Relaxed structures from a DFT study of the gas-phase reaction MoF6 + Si(NH2)(OSiH3)3 → Mo(NH2)F5 + SiF(OSiH3)3; second reactant: a molecular model of an amino group on oxide, surface modeled: silicon oxynitride

They can include metastable forms and fragments. Learned potentials proposed many of the starting structures.

A free molecule (5 F, 2 H, 1 Mo and 1 N atoms, singlet), relaxed in ωB97X-D3(BJ):
9
pbc="F F F"
Mo 0.475 0.277 -0.134
F 1.099 -1.118 0.881
F 2.242 0.809 -0.29
F -0.625 1.424 -1.035
F 0.774 -0.513 -1.766
F 0.43 1.512 1.228
N -1.147 -0.628 0.293
H -1.199 -1.467 0.855
H -2.049 -0.298 -0.032

The reactants' complex (6 F, 11 H, 1 Mo, 1 N, 3 O and 4 Si atoms, singlet), relaxed in ωB97X-D3(BJ):
26
pbc="F F F"
Mo -2.729 -0.6 -0.125
F -4.475 -0.649 0.439
F -3.051 -2.4 0.04
F -1.994 -1.236 -1.707
F -3.52 0.574 -1.325
F -2.693 0.688 1.211
F -1.222 -1.163 0.841
N -1.133 0.875 -0.726
H -1.465 1.767 -0.365
H -1.213 0.924 -1.74
Si 0.576 0.633 -0.256
O 1.081 -0.789 -0.788
Si 1.167 -2.426 -0.568
H 1.365 -2.725 0.869
H -0.059 -3.073 -1.077
H 2.346 -2.888 -1.339
O 1.344 1.808 -1.057
Si 2.886 2.188 -1.503
H 3.282 1.368 -2.674
H 2.907 3.626 -1.859
H 3.813 1.927 -0.374
O 0.708 0.88 1.319
Si 0.541 0.289 2.853
H 1.479 1.059 3.705
H 0.904 -1.146 2.885
H -0.847 0.49 3.321
